Relaxed structures from a DFT study of Cu on Al's site at the 1/2⟨110⟩ edge dislocation in Al (Fm-3m)

They can include metastable forms and reference structures, such as a clean host or a free molecule. Learned potentials proposed many of the starting structures, and made any amorphous part.

The defect in the dipole's cell (Al743Cu), relaxed in PBEsol with the first 500 atoms held:
744
Lattice="44.2214 0 0 0.0733 27.8419 2.4589 0 0 9.8355" pbc="T T T"
Al 5.705 1.381 0.748
Al 17.616 1.38 0.744
Al 8.663 1.494 0.717
Al 11.652 1.538 0.703
Al 14.649 1.497 0.713
Al 41.128 0.952 0.814
Al 44.054 1.094 0.795
Al 2.763 1.239 0.775
Al 20.571 1.227 0.774
Al 29.549 7.71 0.784
Al 32.38 7.662 0.786
Al 35.214 7.672 0.785
Al 38.047 7.735 0.78
Al 26.724 7.805 0.781
Al 40.875 7.838 0.775
Al 23.913 7.932 0.781
Al 43.688 7.966 0.775
Al 2.254 8.104 0.787
Al 21.132 8.079 0.795
Al 18.395 8.247 0.841
Al 4.997 8.258 0.827
Al 7.69 8.405 0.917
Al 15.707 8.394 0.939
Al 10.361 8.413 1.019
Al 13.035 8.398 1.031
Al 7.086 3.719 1.524
Al 16.238 3.718 1.517
Al 10.112 3.793 1.476
Al 13.195 3.79 1.47
Al 39.597 3.172 1.621
Al 42.499 3.298 1.605
Al 1.188 3.435 1.587
Al 22.164 3.411 1.589
Al 4.118 3.578 1.564
Al 19.221 3.568 1.561
Al 30.992 10.008 1.591
Al 33.796 9.988 1.591
Al 36.602 10.023 1.591
Al 28.193 10.083 1.593
Al 39.405 10.11 1.591
Al 25.406 10.202 1.598
Al 42.198 10.234 1.595
Al 0.751 10.38 1.605
Al 22.637 10.352 1.61
Al 3.505 10.539 1.625
Al 19.889 10.521 1.634
Al 41.995 17.297 1.618
Al 0.529 17.454 1.637
Al 3.306 17.599 1.646
Al 6.101 17.719 1.649
Al 17.312 17.719 1.646
Al 8.904 17.8 1.65
Al 11.71 17.828 1.65
Al 14.514 17.8 1.649
Al 6.241 10.697 1.658
Al 17.155 10.689 1.668
Al 8.977 10.79 1.696
Al 11.7 10.8 1.716
Al 14.421 10.78 1.704
Al 11.655 6.036 2.095
Al 8.524 6.027 2.199
Al 14.783 6.018 2.173
Al 5.454 5.922 2.335
Al 17.883 5.912 2.322
Al 32.364 5.342 2.441
Al 29.497 5.393 2.436
Al 35.23 5.352 2.439
Al 38.097 5.42 2.431
Al 26.625 5.492 2.425
Al 40.967 5.527 2.42
Al 23.745 5.62 2.411
Al 43.842 5.652 2.407
Al 2.512 5.784 2.388
Al 20.845 5.761 2.386
Al 37.968 12.394 2.403
Al 40.745 12.508 2.413
Al 43.51 12.657 2.426
Al 2.047 12.819 2.445
Al 21.346 12.799 2.448
Al 1.468 26.739 2.443
Al 4.394 26.88 2.424
Al 19.069 26.879 2.423
Al 7.321 27.003 2.404
Al 16.133 27.007 2.401
Al 4.802 12.976 2.467
Al 18.598 12.964 2.473
Al 7.563 13.094 2.491
Al 10.326 13.146 2.512
Al 13.083 13.143 2.515
Al 15.841 13.085 2.497
Al 43.249 19.729 2.456
Al 1.818 19.867 2.466
Al 4.633 19.992 2.464
Al 18.784 19.995 2.46
Al 7.463 20.091 2.46
Al 10.297 20.148 2.455
Al 13.13 20.15 2.454
Al 15.961 20.096 2.456
Al 42.76 26.595 2.463
Al 1.297 1.166 3.244
Al 4.233 1.311 3.221
Al 19.095 1.305 3.219
Al 7.181 1.444 3.191
Al 16.135 1.446 3.186
Al 10.153 1.526 3.166
Al 13.155 1.528 3.164
Al 30.964 7.679 3.245
Al 33.797 7.66 3.245
Al 36.631 7.697 3.241
Al 28.135 7.753 3.241
Al 39.463 7.782 3.236
Al 25.316 7.866 3.239
Al 42.284 7.9 3.233
Al 0.865 8.034 3.237
Al 22.517 8.003 3.244
Al 42.077 14.936 3.246
Al 39.665 0.886 3.283
Al 42.591 1.023 3.263
Al 3.632 8.179 3.261
Al 19.757 8.16 3.271
Al 6.349 8.34 3.325
Al 17.047 8.333 3.343
Al 0.611 15.098 3.266
Al 20.027 15.244 3.281
Al 3.373 15.255 3.282
Al 6.145 15.385 3.292
Al 17.263 15.379 3.293
Al 8.927 15.467 3.3
Al 11.709 15.494 3.305
Al 14.488 15.464 3.302
Al 0.233 22.114 3.297
Al 3.112 22.243 3.283
Al 5.983 22.359 3.272
Al 8.851 22.444 3.263
Al 14.583 22.448 3.261
Al 17.453 22.364 3.269
Al 11.717 22.477 3.258
Al 9.027 8.428 3.433
Al 11.697 8.394 3.499
Al 14.37 8.41 3.452
Al 11.652 3.796 3.923
Al 2.65 3.506 4.036
Al 20.697 3.488 4.035
Al 17.735 3.647 4
Al 5.596 3.651 4.005
Al 8.59 3.769 3.958
Al 14.726 3.768 3.95
Al 32.394 9.991 4.05
Al 35.199 9.999 4.049
Al 38.005 10.061 4.05
Al 38.147 3.118 4.088
Al 41.047 3.233 4.072
Al 23.627 3.337 4.059
Al 43.952 3.366 4.055
Al 29.592 10.04 4.051
Al 26.798 10.138 4.054
Al 40.803 10.168 4.051
Al 24.019 10.274 4.062
Al 43.587 10.305 4.057
Al 21.261 10.434 4.079
Al 2.13 10.458 4.072
Al 4.874 10.62 4.099
Al 18.521 10.609 4.109
Al 15.787 10.747 4.146
Al 7.609 10.757 4.136
Al 43.371 17.377 4.088
Al 1.915 17.529 4.102
Al 4.702 17.663 4.107
Al 18.706 17.662 4.103
Al 7.502 17.765 4.108
Al 10.307 17.821 4.109
Al 13.113 17.821 4.108
Al 15.914 17.766 4.107
Al 42.873 24.327 4.119
Al 1.567 24.467 4.101
Al 4.472 24.598 4.084
Al 18.979 24.6 4.082
Al 7.372 24.71 4.068
Al 16.072 24.715 4.065
Al 10.271 24.779 4.057
Al 13.17 24.782 4.056
Al 10.341 10.801 4.169
Al 13.059 10.794 4.173
Al 10.096 6.039 4.586
Al 13.213 6.032 4.57
Al 6.968 5.985 4.738
Al 16.353 5.978 4.715
Al 19.376 5.836 4.822
Al 3.973 5.853 4.828
Al 11.724 27.094 4.846
Al 33.797 5.339 4.899
Al 28.062 5.438 4.89
Al 36.663 5.38 4.894
Al 39.532 5.47 4.885
Al 25.187 5.554 4.878
Al 42.403 5.588 4.873
Al 1.063 5.718 4.858
Al 22.299 5.689 4.859
Al 39.358 12.445 4.867
Al 42.129 12.58 4.878
Al 0.669 12.738 4.894
Al 22.72 12.714 4.894
Al 3.424 12.899 4.914
Al 19.973 12.884 4.919
Al 6.181 13.042 4.938
Al 17.221 13.032 4.944
Al 41.868 19.656 4.902
Al 0.419 19.799 4.922
Al 3.223 19.931 4.925
Al 6.047 20.046 4.921
Al 17.374 20.05 4.917
Al 8.88 20.126 4.916
Al 14.546 20.129 4.914
Al 11.713 20.156 4.913
Al 41.292 26.522 4.933
Al 44.226 26.667 4.911
Al 2.931 26.811 4.892
Al 5.857 26.946 4.872
Al 17.601 26.947 4.871
Al 8.787 27.05 4.854
Al 14.664 27.054 4.852
Al 8.945 13.128 4.961
Al 14.462 13.121 4.967
Al 11.705 13.151 4.976
Al 8.663 1.494 5.635
Al 11.652 1.538 5.621
Al 14.649 1.497 5.631
Al 41.128 0.952 5.732
Al 44.054 1.094 5.713
Al 2.763 1.239 5.692
Al 20.571 1.227 5.692
Al 5.705 1.381 5.666
Al 17.616 1.38 5.662
Al 29.549 7.71 5.702
Al 32.38 7.662 5.704
Al 35.214 7.672 5.702
Al 38.047 7.735 5.698
Al 26.724 7.805 5.698
Al 40.875 7.838 5.693
Al 23.913 7.932 5.698
Al 43.688 7.966 5.693
Al 2.254 8.104 5.704
Al 21.132 8.079 5.712
Al 4.997 8.258 5.745
Al 40.7 14.858 5.694
Al 43.454 15.017 5.716
Al 1.99 15.178 5.734
Al 4.758 15.325 5.746
Al 18.647 15.317 5.747
Al 1.674 22.179 5.749
Al 4.548 22.304 5.736
Al 18.89 22.308 5.734
Al 7.418 22.407 5.726
Al 16.018 22.412 5.723
Al 10.284 22.468 5.719
Al 13.15 22.47 5.718
Al 18.395 8.247 5.759
Al 7.69 8.405 5.835
Al 7.536 15.433 5.756
Al 15.876 15.428 5.757
Al 10.318 15.488 5.762
Al 13.099 15.486 5.763
Al 43.008 22.048 5.767
Al 10.361 8.413 5.937
Al 13.035 8.397 5.948
Al 15.707 8.394 5.856
Al 7.086 3.719 6.442
Al 16.238 3.718 6.435
Al 10.112 3.792 6.393
Al 13.195 3.789 6.388
Al 39.597 3.172 6.539
Al 42.499 3.298 6.522
Al 1.188 3.435 6.505
Al 22.164 3.411 6.507
Al 4.118 3.578 6.481
Al 19.221 3.568 6.479
Al 30.992 10.008 6.509
Al 33.796 9.988 6.508
Al 36.602 10.023 6.508
Al 28.193 10.083 6.511
Al 39.405 10.11 6.509
Al 25.406 10.202 6.516
Al 42.198 10.234 6.512
Al 0.751 10.38 6.522
Al 22.637 10.352 6.528
Al 3.505 10.539 6.543
Al 41.995 17.297 6.536
Al 5.922 24.658 6.534
Al 17.525 24.662 6.532
Al 8.822 24.752 6.52
Al 11.72 24.79 6.514
Al 14.621 24.756 6.518
Al 19.889 10.521 6.552
Al 6.241 10.697 6.576
Al 17.155 10.689 6.586
Al 8.977 10.79 6.614
Al 11.7 10.8 6.634
Al 14.421 10.78 6.622
Al 0.529 17.454 6.555
Al 3.306 17.599 6.564
Al 6.101 17.719 6.567
Al 17.312 17.719 6.564
Al 8.904 17.8 6.567
Al 11.71 17.828 6.567
Al 14.514 17.8 6.566
Al 0.112 24.398 6.568
Al 3.02 24.534 6.551
Al 11.655 6.036 7.013
Al 8.525 6.027 7.116
Al 14.782 6.018 7.09
Al 17.883 5.912 7.24
Al 38.097 5.42 7.349
Al 26.625 5.492 7.343
Al 40.967 5.527 7.338
Al 23.745 5.62 7.328
Al 43.842 5.652 7.325
Al 2.512 5.784 7.306
Al 20.845 5.761 7.304
Al 5.454 5.922 7.253
Al 37.968 12.394 7.321
Al 40.745 12.508 7.331
Al 43.51 12.657 7.344
Al 4.394 26.88 7.342
Al 19.069 26.879 7.341
Al 7.321 27.003 7.321
Al 16.133 27.007 7.319
Al 10.255 27.081 7.307
Al 13.195 27.084 7.307
Al 32.364 5.342 7.358
Al 29.497 5.393 7.354
Al 35.23 5.352 7.356
Al 2.047 12.819 7.362
Al 21.346 12.799 7.365
Al 4.802 12.976 7.385
Al 18.598 12.964 7.391
Al 7.563 13.094 7.408
Al 10.326 13.146 7.43
Al 13.083 13.143 7.433
Al 15.841 13.085 7.415
Al 43.249 19.729 7.374
Al 1.818 19.867 7.383
Al 4.633 19.992 7.382
Al 18.784 19.995 7.377
Al 7.463 20.091 7.377
Al 10.297 20.148 7.373
Al 13.13 20.15 7.372
Al 15.961 20.096 7.374
Al 42.76 26.595 7.38
Al 1.468 26.739 7.361
Al 4.233 1.311 8.139
Al 19.095 1.305 8.136
Al 7.181 1.444 8.108
Al 16.135 1.446 8.104
Al 10.153 1.526 8.083
Al 13.154 1.528 8.081
Al 39.665 0.886 8.2
Al 42.591 1.023 8.18
Al 1.297 1.166 8.161
Al 30.964 7.68 8.162
Al 33.797 7.66 8.162
Al 36.631 7.697 8.159
Al 28.135 7.753 8.158
Al 39.463 7.782 8.153
Al 25.316 7.866 8.156
Al 42.284 7.9 8.15
Al 0.865 8.034 8.155
Al 22.518 8.003 8.161
Al 3.632 8.179 8.178
Al 19.757 8.159 8.188
Al 6.349 8.34 8.242
Al 42.077 14.936 8.164
Al 0.611 15.098 8.184
Al 20.027 15.244 8.198
Al 3.373 15.255 8.199
Al 6.145 15.385 8.21
Al 17.263 15.379 8.211
Al 8.927 15.467 8.218
Al 11.709 15.494 8.223
Al 14.488 15.464 8.22
Al 0.233 22.114 8.215
Al 3.112 22.243 8.201
Al 5.983 22.359 8.19
Al 8.851 22.444 8.18
Al 14.583 22.448 8.178
Al 17.453 22.364 8.187
Al 11.717 22.477 8.176
Al 17.047 8.334 8.26
Al 9.026 8.428 8.35
Al 11.697 8.394 8.416
Al 14.37 8.41 8.369
Al 11.652 3.796 8.841
Al 17.735 3.647 8.917
Al 5.597 3.651 8.922
Al 8.59 3.769 8.875
Al 14.726 3.768 8.867
Al 38.147 3.118 9.005
Al 41.047 3.233 8.989
Al 23.627 3.337 8.976
Al 43.952 3.366 8.972
Al 2.649 3.506 8.953
Al 20.697 3.488 8.953
Al 29.592 10.04 8.968
Al 32.394 9.991 8.967
Al 35.199 9.999 8.967
Al 26.798 10.138 8.971
Al 38.005 10.061 8.967
Al 40.803 10.168 8.969
Al 24.019 10.274 8.979
Al 43.587 10.305 8.975
Al 21.261 10.434 8.996
Al 2.13 10.458 8.99
Al 4.874 10.62 9.017
Al 18.522 10.609 9.026
Al 43.371 17.377 9.005
Al 1.915 17.529 9.019
Al 4.702 17.663 9.024
Al 18.706 17.662 9.021
Al 7.502 17.765 9.025
Al 10.307 17.821 9.026
Al 13.113 17.821 9.025
Al 15.914 17.766 9.024
Al 42.874 24.327 9.037
Al 1.567 24.467 9.018
Al 4.472 24.598 9.001
Al 18.979 24.6 8.999
Al 7.372 24.71 8.985
Al 16.072 24.715 8.983
Al 10.271 24.779 8.975
Al 13.17 24.782 8.974
Al 15.787 10.747 9.063
Al 7.609 10.757 9.053
Al 10.341 10.801 9.086
Al 13.059 10.794 9.09
Al 10.095 6.039 9.503
Al 13.213 6.032 9.488
Al 16.352 5.978 9.631
Al 19.376 5.836 9.739
Al 3.973 5.853 9.745
Al 6.968 5.985 9.654
Al 33.797 5.339 9.816
Al 28.062 5.438 9.807
Al 36.663 5.38 9.811
Al 39.532 5.47 9.802
Al 25.187 5.554 9.795
Al 42.403 5.588 9.79
Al 1.063 5.718 9.775
Al 22.299 5.689 9.777
Al 39.358 12.445 9.784
Al 42.129 12.58 9.795
Al 0.669 12.738 9.811
Al 22.72 12.714 9.812
Al 3.424 12.899 9.832
Al 19.973 12.884 9.837
Al 41.868 19.656 9.819
Al 0.419 19.799 9.839
Al 3.223 19.932 9.842
Al 6.047 20.046 9.838
Al 17.374 20.05 9.834
Al 8.88 20.126 9.833
Al 14.546 20.129 9.831
Al 11.713 20.156 9.83
Al 44.226 26.667 9.828
Al 2.931 26.811 9.81
Al 5.857 26.946 9.79
Al 17.601 26.948 9.788
Al 8.787 27.05 9.771
Al 11.724 27.094 9.764
Al 14.664 27.054 9.77
Al 6.181 13.042 9.855
Al 17.221 13.032 9.861
Al 8.945 13.128 9.878
Al 14.462 13.122 9.884
Al 11.705 13.151 9.893
Al 41.292 26.522 9.85
Al 40.7 14.858 10.611
Al 43.454 15.017 10.633
Al 7.418 22.407 10.643
Al 16.018 22.412 10.64
Al 10.284 22.468 10.636
Al 13.15 22.47 10.635
Al 1.99 15.178 10.651
Al 4.758 15.325 10.664
Al 18.647 15.317 10.664
Al 7.536 15.433 10.673
Al 15.876 15.428 10.674
Al 10.318 15.488 10.68
Al 13.099 15.486 10.681
Al 43.008 22.048 10.684
Al 1.674 22.179 10.666
Al 4.548 22.304 10.654
Al 18.89 22.308 10.651
Al 17.525 24.662 11.449
Al 8.822 24.751 11.437
Al 11.72 24.79 11.431
Al 14.621 24.756 11.435
Al 0.112 24.398 11.485
Al 3.02 24.534 11.468
Al 5.922 24.658 11.452
Al 10.255 27.081 12.225
Al 13.195 27.084 12.224
Al 35.256 0.721 0.846
Al 29.396 0.787 0.836
Al 38.199 0.826 0.836
Al 26.455 0.917 0.818
Al 23.517 1.068 0.796
Al 32.329 0.715 0.851
Al 33.8 17.008 1.526
Al 31.073 17.064 1.533
Al 30.9 3.048 1.639
Al 33.798 3.021 1.644
Al 27.996 3.137 1.625
Al 36.694 3.068 1.636
Al 25.085 3.266 1.61
Al 36.525 17.027 1.552
Al 28.355 17.132 1.568
Al 39.258 17.134 1.589
Al 25.615 17.275 1.595
Al 22.866 17.443 1.623
Al 20.098 17.595 1.64
Al 32.484 19.391 2.218
Al 29.816 19.535 2.24
Al 35.146 19.383 2.253
Al 37.808 19.42 2.346
Al 32.404 12.331 2.393
Al 35.185 12.332 2.396
Al 29.627 12.38 2.398
Al 26.856 12.486 2.408
Al 24.097 12.632 2.425
Al 27.108 19.544 2.373
Al 40.502 19.578 2.423
Al 24.374 19.719 2.432
Al 22.007 26.727 2.443
Al 21.593 19.865 2.455
Al 33.848 26.233 2.522
Al 30.886 26.281 2.523
Al 36.866 26.331 2.527
Al 27.906 26.417 2.495
Al 39.818 26.451 2.489
Al 24.953 26.566 2.466
Al 22.045 1.147 3.244
Al 31.039 14.699 3.187
Al 33.795 14.666 3.184
Al 36.557 14.693 3.202
Al 28.283 14.777 3.209
Al 39.321 14.788 3.224
Al 25.531 14.916 3.233
Al 30.86 0.748 3.306
Al 33.799 0.715 3.314
Al 36.729 0.768 3.3
Al 27.923 0.851 3.285
Al 24.986 0.991 3.265
Al 22.781 15.081 3.258
Al 26.161 21.958 3.328
Al 41.551 21.981 3.326
Al 23.222 22.107 3.296
Al 20.331 22.245 3.28
Al 38.576 21.843 3.406
Al 29.256 21.872 3.439
Al 32.272 21.76 3.538
Al 35.463 21.767 3.593
Al 32.44 17.024 3.988
Al 35.16 17.01 3.999
Al 29.716 17.083 4
Al 37.894 17.067 4.031
Al 26.985 17.196 4.039
Al 32.35 3.025 4.103
Al 35.248 3.038 4.101
Al 29.448 3.087 4.092
Al 26.541 3.199 4.077
Al 40.626 17.215 4.064
Al 24.244 17.362 4.068
Al 21.485 17.523 4.092
Al 27.803 24.148 4.148
Al 39.929 24.183 4.149
Al 24.831 24.304 4.116
Al 21.894 24.459 4.099
Al 30.831 24.048 4.244
Al 33.853 23.99 4.211
Al 36.954 24.054 4.208
Al 31.126 19.414 4.69
Al 33.802 19.416 4.68
Al 36.471 19.379 4.756
Al 28.461 19.494 4.776
Al 30.932 5.357 4.898
Al 31.015 12.35 4.854
Al 33.794 12.323 4.854
Al 28.242 12.427 4.862
Al 36.577 12.356 4.859
Al 25.475 12.554 4.874
Al 39.147 19.495 4.851
Al 25.749 19.638 4.866
Al 22.988 19.794 4.904
Al 20.192 19.932 4.917
Al 26.428 26.488 4.938
Al 23.478 26.646 4.912
Al 20.538 26.804 4.892
Al 32.383 26.276 5.001
Al 35.364 26.277 4.985
Al 29.39 26.354 4.97
Al 38.345 26.386 4.968
Al 32.417 14.675 5.645
Al 26.453 0.919 5.735
Al 23.516 1.069 5.714
Al 29.662 14.733 5.655
Al 35.173 14.675 5.652
Al 37.939 14.732 5.672
Al 26.905 14.837 5.678
Al 24.155 14.996 5.703
Al 21.406 15.164 5.729
Al 21.771 22.177 5.745
Al 32.327 0.716 5.775
Al 35.266 0.733 5.772
Al 29.389 0.794 5.759
Al 38.197 0.822 5.751
Al 27.644 21.889 5.826
Al 40.076 21.912 5.815
Al 24.676 22.034 5.768
Al 37.034 21.793 5.95
Al 30.782 21.791 6.023
Al 33.853 21.778 6.063
Al 33.793 17.027 6.449
Al 27.994 3.139 6.544
Al 25.085 3.266 6.527
Al 31.08 17.045 6.456
Al 36.523 17.03 6.472
Al 28.345 17.119 6.481
Al 39.258 17.135 6.507
Al 25.611 17.274 6.512
Al 22.865 17.443 6.54
Al 20.435 24.532 6.549
Al 30.9 3.047 6.559
Al 33.798 3.022 6.563
Al 36.696 3.071 6.554
Al 20.098 17.595 6.558
Al 29.282 24.073 6.647
Al 38.446 24.113 6.635
Al 26.298 24.227 6.591
Al 41.406 24.256 6.591
Al 23.356 24.384 6.566
Al 32.342 24.015 6.73
Al 35.41 24.012 6.671
Al 32.445 19.463 7.148
Al 29.781 19.413 7.206
Al 35.123 19.4 7.16
Al 32.404 12.331 7.312
Al 35.184 12.335 7.315
Al 29.628 12.383 7.316
Al 26.857 12.485 7.326
Al 24.096 12.631 7.342
Al 37.799 19.421 7.265
Al 27.095 19.548 7.288
Al 40.498 19.578 7.341
Al 24.367 19.716 7.348
Al 21.591 19.864 7.371
Al 30.872 26.307 7.444
Al 36.855 26.324 7.437
Al 27.903 26.419 7.41
Al 39.819 26.451 7.408
Al 24.951 26.57 7.382
Al 22.007 26.726 7.361
Al 33.877 26.266 7.466
Al 31.04 14.7 8.108
Al 33.79 14.677 8.105
Al 36.554 14.696 8.12
Al 28.285 14.781 8.126
Al 39.32 14.788 8.142
Al 25.528 14.909 8.149
Al 30.859 0.737 8.225
Al 33.791 0.707 8.231
Al 36.734 0.773 8.223
Al 27.922 0.852 8.207
Al 24.984 0.993 8.185
Al 22.044 1.147 8.163
Al 22.78 15.079 8.175
Al 41.552 21.98 8.242
Al 23.218 22.106 8.211
Al 20.33 22.244 8.198
Al 38.574 21.844 8.328
Al 26.158 21.957 8.258
Al 29.169 21.811 8.375
Al 35.461 21.773 8.473
Al 32.31 21.815 8.619
Al 35.152 17.021 8.913
Al 29.72 17.084 8.933
Al 32.428 17.06 8.911
Al 37.889 17.07 8.948
Al 32.349 3.026 9.02
Al 35.245 3.035 9.019
Al 29.45 3.086 9.011
Al 26.541 3.199 8.995
Al 26.975 17.181 8.954
Al 40.624 17.215 8.982
Al 24.238 17.357 8.987
Al 21.483 17.521 9.009
Al 24.823 24.305 9.036
Al 21.894 24.458 9.016
Al 30.749 24.028 9.123
Al 36.942 24.053 9.112
Al 27.767 24.155 9.068
Al 39.932 24.182 9.069
Al 33.91 24.007 9.182
Al 33.786 19.431 9.594
Al 28.423 19.441 9.702
Al 36.46 19.385 9.668
Al 31.101 19.551 9.653
Al 30.932 5.359 9.816
Al 31.015 12.348 9.772
Al 33.793 12.327 9.77
Al 28.241 12.429 9.78
Al 36.577 12.356 9.777
Al 25.475 12.555 9.793
Al 39.144 19.495 9.767
Al 25.731 19.633 9.784
Al 22.981 19.791 9.823
Al 20.191 19.933 9.835
Al 23.479 26.647 9.831
Al 20.538 26.804 9.81
Al 32.36 26.244 9.913
Al 35.377 26.288 9.92
Al 29.378 26.351 9.89
Al 38.342 26.384 9.881
Al 26.423 26.494 9.856
Al 29.661 14.73 10.575
Al 32.414 14.681 10.559
Al 35.174 14.672 10.566
Al 37.939 14.732 10.589
Al 26.907 14.843 10.598
Al 24.155 14.995 10.622
Al 21.405 15.164 10.647
Cu 30.452 21.913 10.729
Al 40.078 21.91 10.733
Al 24.672 22.034 10.684
Al 21.772 22.177 10.664
Al 27.676 21.877 10.765
Al 37.029 21.792 10.861
Al 33.94 21.759 11.021
Al 32.23 23.891 11.547
Al 38.442 24.11 11.547
Al 26.313 24.22 11.507
Al 41.407 24.256 11.509
Al 23.357 24.385 11.486
Al 20.436 24.532 11.467
Al 35.444 24.021 11.62
Al 29.295 24.076 11.556
